Relaxed surfaces of CuMn3Po4 (Pccm)

Miller indices refer to the conventional cell with roughly a = 12.1 Å, b = 6.7 Å, c = 6.0 Å. A slab's termination, or an adsorbate's site, needn't be the most stable one. Unless it was free, the lattice is the bulk crystal's, which may come from another functional.

A (010) slab (8 Cu, 24 Mn and 32 Po atoms, net moment 5.9 μB), relaxed in r2SCAN with the first 16 atoms held:
64
Lattice="6.1277 0 0 0 23.9028 0 0 0 24.5737" pbc="T T F"
Po 2.987 1.353 10.74
Po 6.122 4.413 10.727
Po 3.069 7.539 10.727
Po 0.076 10.599 10.74
Po 3.14 13.304 10.74
Po 0.006 16.364 10.727
Po 3.058 19.49 10.727
Po 6.051 22.55 10.74
Po 0.076 1.353 13.834
Po 3.069 4.413 13.847
Po 6.122 7.539 13.847
Po 2.987 10.599 13.834
Po 6.051 13.304 13.834
Po 3.058 16.364 13.847
Po 0.006 19.49 13.847
Po 3.14 22.55 13.834
Po 0.075 1.339 7.152
Po 3.069 4.41 7.168
Po 6.122 7.541 7.168
Po 2.989 10.612 7.152
Po 6.053 13.29 7.152
Po 3.058 16.362 7.168
Po 0.006 19.492 7.168
Po 3.139 22.564 7.152
Cu 4.594 0.003 8.95
Mn 4.599 2.817 8.942
Mn 1.525 2.865 8.941
Mn 1.532 5.976 8.944
Mn 4.596 5.976 8.945
Mn 1.539 9.087 8.941
Mn 4.592 9.135 8.942
Cu 4.598 11.948 8.95
Cu 1.534 11.954 8.95
Mn 1.529 14.768 8.942
Mn 4.602 14.816 8.941
Mn 1.532 17.927 8.945
Mn 4.596 17.927 8.944
Mn 4.589 21.038 8.941
Mn 1.535 21.086 8.942
Cu 1.53 23.9 8.95
Cu 4.598 0.003 15.624
Mn 4.592 2.817 15.631
Mn 1.539 2.865 15.632
Mn 1.532 5.976 15.63
Mn 4.596 5.976 15.629
Mn 1.525 9.087 15.632
Mn 4.599 9.135 15.631
Cu 4.594 11.948 15.624
Cu 1.53 11.954 15.624
Mn 1.535 14.768 15.631
Mn 4.589 14.816 15.632
Mn 1.532 17.927 15.629
Mn 4.596 17.927 15.63
Mn 4.602 21.038 15.632
Mn 1.529 21.086 15.631
Cu 1.534 23.9 15.624
Po 2.989 1.339 17.422
Po 6.122 4.41 17.406
Po 3.069 7.541 17.406
Po 0.075 10.612 17.422
Po 3.139 13.29 17.422
Po 0.006 16.362 17.406
Po 3.058 19.492 17.406
Po 6.053 22.564 17.422
